Relaxed structures: I4/mmm ZrAl3(001) on F-43m BeSe(110)

6 cells of ZrAl3(001) on 5 of BeSe(110), with [2-10] along [1-11]; the film is strained by +2.1% and −3.8% in the plane and +0.7% along its normal. The learned potential PET-MAD placed the film on the substrate, for up to three pairs of terminations. DFT then relaxed up to 6 Å on each side of the interface, with the rest of the substrate held and the rest of the film rigid, and the same atoms of each slab alone.

The interface (72 Al, 50 Be, 50 Se and 24 Zr atoms), relaxed in r2SCAN+rVV10:
196
Lattice="-7.291 5.1555 0 -3.6455 -10.311 0 0 0 48" pbc="T T F"
Se -3.643 -9.103 7.135
Se -7.289 -3.948 7.135
Se -3.643 -3.948 7.135
Se -7.289 1.208 7.135
Se -3.643 1.208 7.135
Be -5.466 -8.102 7.683
Be -9.112 -2.946 7.683
Be -5.466 -2.946 7.683
Be -1.821 -2.946 7.683
Be -5.466 2.209 7.683
Be -3.643 -10.3 9.013
Be -7.288 -5.144 9.013
Be -3.643 -5.144 9.013
Be -7.288 0.011 9.013
Be -3.643 0.011 9.013
Se -9.112 -6.44 9.075
Se -5.467 -6.44 9.075
Se -9.112 -1.284 9.075
Se -5.467 -1.284 9.075
Se -1.821 -1.284 9.075
Se -3.645 -9.031 10.883
Be -5.467 -7.738 10.905
Se -7.29 -3.875 10.883
Se -3.645 -3.875 10.883
Be -9.112 -2.582 10.905
Be -5.467 -2.582 10.905
Be -1.821 -2.582 10.905
Se -7.29 1.28 10.883
Se -3.645 1.28 10.883
Be -5.467 2.573 10.905
Se -5.468 -6.444 12.704
Be -7.291 -5.155 12.704
Be -3.646 -5.156 12.704
Se -9.114 -1.289 12.704
Se -5.468 -1.289 12.704
Se -1.823 -1.289 12.704
Be -7.291 0 12.704
Be -3.646 0 12.704
Be 0 0 12.704
Se -5.468 3.867 12.704
Se -3.646 -9.022 14.527
Be -5.468 -7.733 14.527
Se -7.291 -3.867 14.527
Se -3.646 -3.867 14.527
Be -9.114 -2.578 14.527
Be -5.468 -2.578 14.527
Be -1.823 -2.578 14.527
Se -7.291 1.289 14.527
Se -3.646 1.289 14.527
Be -5.468 2.578 14.527
Se -5.468 -6.444 16.349
Be -7.291 -5.155 16.349
Be -3.646 -5.156 16.349
Se -9.114 -1.289 16.349
Se -5.468 -1.289 16.349
Se -1.823 -1.289 16.349
Be -7.291 0 16.349
Be -3.646 0 16.349
Be 0 0 16.349
Se -5.468 3.867 16.349
Se -3.646 -9.022 18.172
Be -5.468 -7.733 18.172
Se -7.291 -3.867 18.172
Se -3.646 -3.867 18.172
Be -9.114 -2.578 18.172
Be -5.468 -2.578 18.172
Be -1.823 -2.578 18.172
Se -7.291 1.289 18.172
Se -3.646 1.289 18.172
Be -5.468 2.578 18.172
Be -3.645 -5.171 19.943
Se -5.468 -1.249 19.933
Se -5.473 -6.441 20.017
Be -7.311 -5.163 20.002
Be -10.925 -5.135 20.017
Se -9.115 -1.269 19.97
Se -1.804 -1.256 19.973
Be -7.294 0.023 20.017
Be -3.628 0.031 20.027
Se -5.473 3.854 20
Se -3.619 -3.776 21.668
Be -5.499 -2.601 21.664
Be -1.76 -2.554 21.748
Se -7.342 -3.814 21.795
Be -9.168 -2.559 21.756
Be -5.435 2.517 21.796
Se -3.647 -8.999 21.863
Be -5.459 -7.715 21.864
Se -7.292 1.281 21.888
Se -3.604 1.288 21.898
Be -3.621 -5.025 23.362
Se -5.474 -1.303 23.361
Se -9.217 -1.31 23.636
Se -1.697 -1.253 23.591
Se -5.416 3.821 23.579
Se -5.483 -6.227 23.659
Be -10.82 -5.079 23.749
Be -7.384 -4.966 23.677
Be -3.686 -0.089 23.738
Be -7.258 -0.076 23.767
Zr -7.313 -6.61 25.897
Zr -9.165 -3.131 25.924
Al -2.856 -2.508 25.921
Al -4.526 1.089 25.945
Al -4.634 -7.658 26.013
Al -6.439 -4.014 25.961
Zr -5.488 -1.458 26.012
Zr -1.866 0.107 25.986
Zr -7.296 1.982 26.003
Zr -3.724 -5.074 26.052
Al -8.172 -0.549 26.11
Al -10.054 -5.696 26.163
Al -5.529 -5.793 28.029
Al -8.226 -4.899 28.017
Al -4.601 -3.223 28.047
Al -7.316 -2.345 28.047
Al -2.781 1.925 28.014
Al -5.487 2.807 28.018
Al -3.685 -9.212 28.073
Al -2.754 -6.663 28.064
Al -1.858 -4.061 28.057
Al -0.963 -1.51 28.051
Al -3.678 -0.658 28.052
Al -6.387 0.253 28.066
Zr -7.328 -6.646 30.062
Zr -3.684 -4.928 30.082
Zr -9.137 -3.204 30.096
Zr -5.503 -1.488 30.096
Zr -1.865 0.227 30.09
Zr -7.319 1.956 30.092
Al -4.597 -7.504 30.241
Al -6.413 -4.065 30.235
Al -2.768 -2.353 30.248
Al -8.235 -0.621 30.231
Al -4.587 1.086 30.234
Al -6.413 4.531 30.218
Al -3.679 -9.22 32.345
Al -5.502 -5.783 32.345
Al -1.856 -4.065 32.345
Al -7.324 -2.346 32.345
Al -3.679 -0.628 32.345
Al -5.502 2.809 32.345
Al -2.768 -6.644 32.357
Al -8.237 -4.925 32.357
Al -4.591 -3.207 32.357
Al -0.946 -1.488 32.357
Al -6.414 0.23 32.357
Al -2.768 1.949 32.357
Al -7.325 -6.641 34.513
Al -3.68 -4.923 34.513
Al -9.148 -3.204 34.513
Al -5.503 -1.486 34.513
Al -1.857 0.233 34.513
Al -7.325 1.951 34.513
Zr -4.591 -7.5 34.614
Zr -6.414 -4.063 34.614
Zr -2.769 -2.345 34.614
Zr -8.237 -0.626 34.614
Zr -4.591 1.092 34.614
Zr -6.414 4.529 34.614
Al -2.773 -6.64 36.648
Al -8.241 -4.922 36.648
Al -4.596 -3.203 36.648
Al -0.95 -1.485 36.648
Al -6.418 0.234 36.648
Al -2.773 1.952 36.648
Al -3.685 -9.22 36.651
Al -5.508 -5.783 36.651
Al -1.862 -4.064 36.651
Al -7.331 -2.346 36.651
Al -3.685 -0.627 36.651
Al -5.508 2.81 36.651
Zr -4.596 -7.501 38.697
Zr -6.419 -4.064 38.697
Zr -2.773 -2.346 38.697
Zr -8.241 -0.627 38.697
Zr -4.596 1.091 38.697
Zr -6.419 4.528 38.697
Al -7.332 -6.642 38.79
Al -3.686 -4.924 38.79
Al -9.154 -3.205 38.79
Al -5.509 -1.487 38.79
Al -1.863 0.232 38.79
Al -7.332 1.95 38.79
Al -3.686 -9.219 40.919
Al -2.773 -6.643 40.911
Al -5.508 -5.782 40.919
Al -8.241 -4.924 40.911
Al -1.863 -4.063 40.919
Al -4.595 -3.206 40.911
Al -7.331 -2.345 40.919
Al -0.95 -1.487 40.911
Al -3.686 -0.626 40.919
Al -6.418 0.231 40.911
Al -2.773 1.95 40.911
Al -5.508 2.811 40.919

The strained slab of I4/mmm ZrAl3(001) alone (72 Al and 24 Zr atoms), relaxed in r2SCAN+rVV10:
96
Lattice="-7.291 5.1555 0 -3.6455 -10.311 0 0 0 28" pbc="T T F"
Al -4.584 -7.424 6.419
Al -10.052 -5.705 6.419
Al -6.407 -3.987 6.419
Al -2.761 -2.268 6.419
Al -8.229 -0.55 6.419
Al -4.584 1.169 6.419
Zr -7.318 -6.564 6.633
Zr -3.672 -4.846 6.633
Zr -9.141 -3.127 6.633
Zr -5.495 -1.409 6.633
Zr -1.85 0.31 6.633
Zr -7.318 2.028 6.633
Al -3.672 -9.142 8.596
Al -6.407 -8.283 8.606
Al -2.761 -6.564 8.606
Al -5.495 -5.705 8.596
Al -8.229 -4.846 8.606
Al -1.85 -3.987 8.596
Al -4.584 -3.127 8.606
Al -7.318 -2.268 8.596
Al -0.938 -1.409 8.606
Al -3.673 -0.55 8.596
Al -6.407 0.309 8.606
Al -5.495 2.887 8.596
Zr -7.318 -6.564 10.65
Zr -3.672 -4.846 10.649
Zr -9.141 -3.127 10.65
Zr -5.495 -1.409 10.649
Zr -1.85 0.31 10.65
Zr -7.318 2.028 10.65
Al -4.584 -7.424 10.781
Al -10.052 -5.705 10.781
Al -6.407 -3.987 10.781
Al -2.761 -2.268 10.781
Al -8.229 -0.55 10.781
Al -4.584 1.169 10.781
Al -3.672 -9.142 12.917
Al -6.407 -8.284 12.929
Al -2.761 -6.566 12.929
Al -5.495 -5.705 12.917
Al -8.23 -4.847 12.929
Al -1.849 -3.987 12.917
Al -4.584 -3.129 12.929
Al -7.317 -2.268 12.917
Al -0.939 -1.41 12.929
Al -3.672 -0.55 12.917
Al -6.407 0.308 12.929
Al -5.495 2.887 12.917
Al -7.318 -6.563 15.084
Al -3.673 -4.845 15.084
Al -9.141 -3.126 15.084
Al -5.496 -1.408 15.084
Al -1.85 0.311 15.084
Al -7.318 2.029 15.084
Zr -4.584 -7.422 15.186
Zr -10.053 -5.704 15.186
Zr -6.407 -3.985 15.186
Zr -2.762 -2.267 15.186
Zr -8.23 -0.548 15.186
Zr -4.584 1.17 15.186
Al -3.678 -9.142 17.223
Al -6.411 -8.281 17.22
Al -2.766 -6.562 17.22
Al -5.501 -5.705 17.223
Al -8.234 -4.844 17.22
Al -1.855 -3.986 17.223
Al -4.589 -3.125 17.22
Al -7.324 -2.268 17.223
Al -0.943 -1.407 17.22
Al -3.678 -0.549 17.223
Al -6.411 0.312 17.22
Al -5.501 2.888 17.223
Zr -4.589 -7.423 19.269
Zr -10.057 -5.705 19.269
Zr -6.412 -3.986 19.269
Zr -2.766 -2.268 19.269
Zr -8.234 -0.549 19.269
Zr -4.589 1.169 19.269
Al -7.325 -6.564 19.362
Al -3.679 -4.846 19.362
Al -9.147 -3.127 19.362
Al -5.502 -1.409 19.362
Al -1.856 0.31 19.362
Al -7.325 2.028 19.362
Al -3.679 -9.141 21.491
Al -6.411 -8.283 21.483
Al -2.766 -6.565 21.483
Al -5.501 -5.704 21.491
Al -8.234 -4.846 21.483
Al -1.856 -3.985 21.491
Al -4.588 -3.128 21.483
Al -7.324 -2.267 21.491
Al -0.943 -1.409 21.483
Al -3.679 -0.548 21.491
Al -6.411 0.309 21.483
Al -5.501 2.889 21.491

The interface (72 Al, 50 Be, 50 Se and 24 Zr atoms), relaxed in r2SCAN+rVV10:
196
Lattice="-7.291 5.1555 0 -3.6455 -10.311 0 0 0 48" pbc="T T F"
Se -3.643 -9.103 7.18
Se -7.289 -3.948 7.18
Se -3.643 -3.948 7.18
Se -7.289 1.208 7.18
Se -3.643 1.208 7.18
Be -5.466 -8.102 7.728
Be -9.112 -2.946 7.728
Be -5.466 -2.946 7.728
Be -1.821 -2.946 7.728
Be -5.466 2.209 7.728
Be -3.643 -10.3 9.058
Se -9.112 -6.44 9.12
Se -5.467 -6.44 9.12
Be -7.288 -5.144 9.058
Be -3.643 -5.144 9.058
Se -9.112 -1.284 9.12
Se -5.467 -1.284 9.12
Se -1.821 -1.284 9.12
Be -7.288 0.011 9.058
Be -3.643 0.011 9.058
Se -3.645 -9.031 10.927
Be -5.467 -7.738 10.949
Se -7.29 -3.875 10.927
Se -3.645 -3.875 10.927
Be -9.112 -2.582 10.949
Be -5.467 -2.582 10.949
Be -1.821 -2.582 10.949
Se -7.29 1.28 10.927
Se -3.645 1.28 10.927
Be -5.467 2.573 10.949
Se -5.468 -6.444 12.748
Be -7.291 -5.155 12.748
Be -3.646 -5.156 12.748
Se -9.114 -1.289 12.748
Se -5.468 -1.289 12.748
Se -1.823 -1.289 12.748
Be -7.291 0 12.748
Be -3.646 0 12.748
Be 0 0 12.748
Se -5.468 3.867 12.748
Se -3.646 -9.022 14.571
Be -5.468 -7.733 14.571
Se -7.291 -3.867 14.571
Se -3.646 -3.867 14.571
Be -9.114 -2.578 14.571
Be -5.468 -2.578 14.571
Be -1.823 -2.578 14.571
Se -7.291 1.289 14.571
Se -3.646 1.289 14.571
Be -5.468 2.578 14.571
Se -5.468 -6.444 16.394
Be -7.291 -5.155 16.394
Be -3.646 -5.156 16.394
Se -9.114 -1.289 16.394
Se -5.468 -1.289 16.394
Se -1.823 -1.289 16.394
Be -7.291 0 16.394
Be -3.646 0 16.394
Be 0 0 16.394
Se -5.468 3.867 16.394
Se -3.646 -9.022 18.217
Be -5.468 -7.733 18.217
Se -7.291 -3.867 18.217
Se -3.646 -3.867 18.217
Be -9.114 -2.578 18.217
Be -5.468 -2.578 18.217
Be -1.823 -2.578 18.217
Se -7.291 1.289 18.217
Se -3.646 1.289 18.217
Be -5.468 2.578 18.217
Se -9.112 -6.442 20.009
Se -5.468 -6.438 20.026
Be -10.924 -5.152 20.037
Be -7.299 -5.152 20.037
Be -3.652 -5.135 20.048
Se -9.125 -1.266 20.028
Se -5.493 -1.257 20.005
Se -1.821 -1.27 20.038
Be -7.321 0.028 20.049
Be -3.648 -0.009 20.033
Be -5.431 -7.77 21.804
Se -3.678 -3.774 21.849
Be -9.125 -2.561 21.832
Be -5.528 -2.578 21.764
Be -5.475 2.526 21.766
Se -3.598 -9.016 21.856
Se -7.319 -3.853 21.852
Be -1.837 -2.523 21.874
Se -7.328 1.338 21.87
Se -3.653 1.284 21.855
Se -5.468 -6.454 23.571
Be -7.286 -5.213 23.61
Se -5.603 -1.295 23.58
Se -9.191 -1.136 23.572
Se -5.416 3.746 23.562
Be -10.751 -5.071 23.728
Be -3.724 -4.968 23.695
Se -1.782 -1.071 23.681
Be -7.367 0.1 23.738
Be -3.772 0.074 23.697
Al -3.549 -3.302 25.834
Al -5.559 -8.171 25.928
Al -7.415 -4.681 25.926
Al -10.262 -3.934 25.879
Al -6.25 -2.316 25.898
Al -5.543 0.385 25.94
Al -8.177 1.189 25.887
Al -4.666 2.926 25.904
Al -4.673 -5.625 26.04
Al -9.246 -1.441 26.005
Al -2.869 -0.435 26.031
Al -7.456 3.852 26.003
Al -9.248 -5.608 27.947
Al -7.328 -0.514 27.944
Al -3.772 -7.413 27.965
Al -5.527 -3.976 28.02
Al -1.9 -2.281 28.006
Zr -4.599 -1.407 28.041
Zr -6.514 -6.521 28.06
Zr -8.297 -3.073 28.087
Zr -1.079 0.336 28.142
Al -3.767 1.211 28.144
Zr -6.457 2.101 28.083
Zr -2.76 -4.865 28.155
Al -7.388 -4.806 30.143
Al -6.451 -2.236 30.148
Al -5.585 -8.239 30.166
Al -4.656 -5.682 30.162
Al -10.134 -3.952 30.158
Al -3.729 -3.109 30.157
Al -9.194 -1.393 30.169
Al -2.84 -0.533 30.178
Al -5.558 0.338 30.153
Al -8.271 1.193 30.17
Al -4.67 2.943 30.165
Al -7.389 3.784 30.166
Zr -6.474 -6.535 32.205
Zr -2.829 -4.816 32.205
Zr -8.297 -3.098 32.205
Zr -4.651 -1.379 32.205
Zr -1.006 0.339 32.205
Zr -6.474 2.058 32.205
Al -3.74 -7.394 32.307
Al -9.209 -5.676 32.307
Al -5.563 -3.957 32.307
Al -1.918 -2.239 32.307
Al -7.386 -0.52 32.307
Al -3.74 1.198 32.307
Al -5.564 -8.253 34.473
Al -4.651 -5.674 34.462
Al -7.386 -4.816 34.473
Al -10.12 -3.956 34.462
Al -3.741 -3.098 34.473
Al -6.474 -2.237 34.462
Al -9.209 -1.379 34.473
Al -2.829 -0.519 34.462
Al -5.564 0.339 34.473
Al -8.297 1.2 34.462
Al -4.651 2.918 34.462
Al -7.386 3.776 34.473
Al -6.473 -6.533 36.576
Al -2.827 -4.814 36.576
Al -8.295 -3.096 36.576
Al -4.65 -1.377 36.576
Al -1.004 0.341 36.576
Al -6.473 2.06 36.576
Zr -3.738 -7.392 36.733
Zr -9.206 -5.674 36.733
Zr -5.56 -3.955 36.733
Zr -1.915 -2.236 36.733
Zr -7.383 -0.518 36.733
Zr -3.738 1.2 36.733
Al -5.563 -8.249 38.763
Al -4.652 -5.672 38.757
Al -7.386 -4.812 38.763
Al -10.12 -3.953 38.757
Al -3.741 -3.093 38.763
Al -6.475 -2.235 38.757
Al -9.209 -1.375 38.763
Al -2.829 -0.516 38.757
Al -5.563 0.344 38.763
Al -8.298 1.202 38.757
Al -4.652 2.921 38.757
Al -7.386 3.781 38.763
Zr -3.743 -7.392 40.724
Zr -9.211 -5.673 40.724
Zr -5.566 -3.955 40.724
Zr -1.92 -2.236 40.724
Zr -7.388 -0.518 40.724
Zr -3.743 1.201 40.724
Al -6.478 -6.529 40.883
Al -2.833 -4.811 40.883
Al -8.301 -3.092 40.883
Al -4.655 -1.374 40.883
Al -1.01 0.345 40.883
Al -6.478 2.063 40.883

The strained slab of I4/mmm ZrAl3(001) alone (72 Al and 24 Zr atoms), relaxed in r2SCAN+rVV10:
96
Lattice="-7.291 5.1555 0 -3.6455 -10.311 0 0 0 28" pbc="T T F"
Al -5.571 -8.193 6.551
Al -4.659 -5.615 6.554
Al -7.394 -4.756 6.551
Al -10.128 -3.896 6.554
Al -3.748 -3.037 6.551
Al -6.482 -2.178 6.554
Al -9.216 -1.319 6.551
Al -2.836 -0.459 6.554
Al -5.571 0.4 6.551
Al -8.305 1.26 6.553
Al -4.659 2.978 6.553
Al -7.393 3.837 6.551
Al -3.748 -7.333 8.655
Zr -6.482 -6.474 8.707
Al -9.216 -5.615 8.655
Zr -2.836 -4.756 8.707
Al -5.57 -3.896 8.655
Zr -8.305 -3.037 8.707
Al -1.925 -2.178 8.655
Zr -4.659 -1.319 8.707
Al -7.393 -0.459 8.655
Zr -1.014 0.4 8.707
Al -3.748 1.259 8.655
Zr -6.482 2.118 8.707
Al -5.57 -8.193 10.772
Al -4.659 -5.615 10.779
Al -7.393 -4.756 10.772
Al -10.127 -3.897 10.779
Al -3.747 -3.037 10.772
Al -6.482 -2.178 10.779
Al -9.216 -1.318 10.772
Al -2.836 -0.46 10.779
Al -5.57 0.4 10.772
Al -8.304 1.259 10.779
Al -4.659 2.977 10.779
Al -7.393 3.837 10.772
Zr -6.482 -6.474 12.814
Zr -2.836 -4.755 12.814
Zr -8.304 -3.037 12.814
Zr -4.659 -1.319 12.814
Zr -1.013 0.4 12.814
Zr -6.482 2.119 12.814
Al -3.748 -7.334 12.916
Al -9.216 -5.615 12.916
Al -5.571 -3.897 12.916
Al -1.925 -2.178 12.916
Al -7.393 -0.46 12.916
Al -3.748 1.259 12.916
Al -5.571 -8.192 15.083
Al -4.659 -5.613 15.071
Al -7.394 -4.755 15.083
Al -10.127 -3.895 15.071
Al -3.749 -3.037 15.083
Al -6.482 -2.176 15.071
Al -9.217 -1.318 15.083
Al -2.836 -0.458 15.071
Al -5.571 0.4 15.083
Al -8.304 1.261 15.071
Al -4.659 2.979 15.071
Al -7.394 3.837 15.083
Al -6.48 -6.472 17.186
Al -2.835 -4.754 17.186
Al -8.303 -3.035 17.186
Al -4.657 -1.317 17.186
Al -1.012 0.402 17.186
Al -6.48 2.12 17.186
Zr -3.745 -7.331 17.343
Zr -9.214 -5.613 17.343
Zr -5.568 -3.894 17.343
Zr -1.922 -2.176 17.343
Zr -7.391 -0.457 17.343
Zr -3.745 1.261 17.343
Al -5.571 -8.188 19.372
Al -4.66 -5.611 19.367
Al -7.394 -4.751 19.372
Al -10.128 -3.892 19.367
Al -3.748 -3.032 19.372
Al -6.482 -2.174 19.367
Al -9.216 -1.314 19.372
Al -2.837 -0.455 19.367
Al -5.571 0.405 19.372
Al -8.305 1.263 19.367
Al -4.66 2.982 19.367
Al -7.394 3.842 19.372
Zr -3.751 -7.331 21.334
Zr -9.219 -5.612 21.334
Zr -5.573 -3.894 21.334
Zr -1.928 -2.175 21.334
Zr -7.396 -0.457 21.334
Zr -3.751 1.262 21.334
Al -6.486 -6.469 21.492
Al -2.84 -4.75 21.492
Al -8.308 -3.032 21.492
Al -4.663 -1.313 21.492
Al -1.017 0.405 21.492
Al -6.486 2.124 21.492
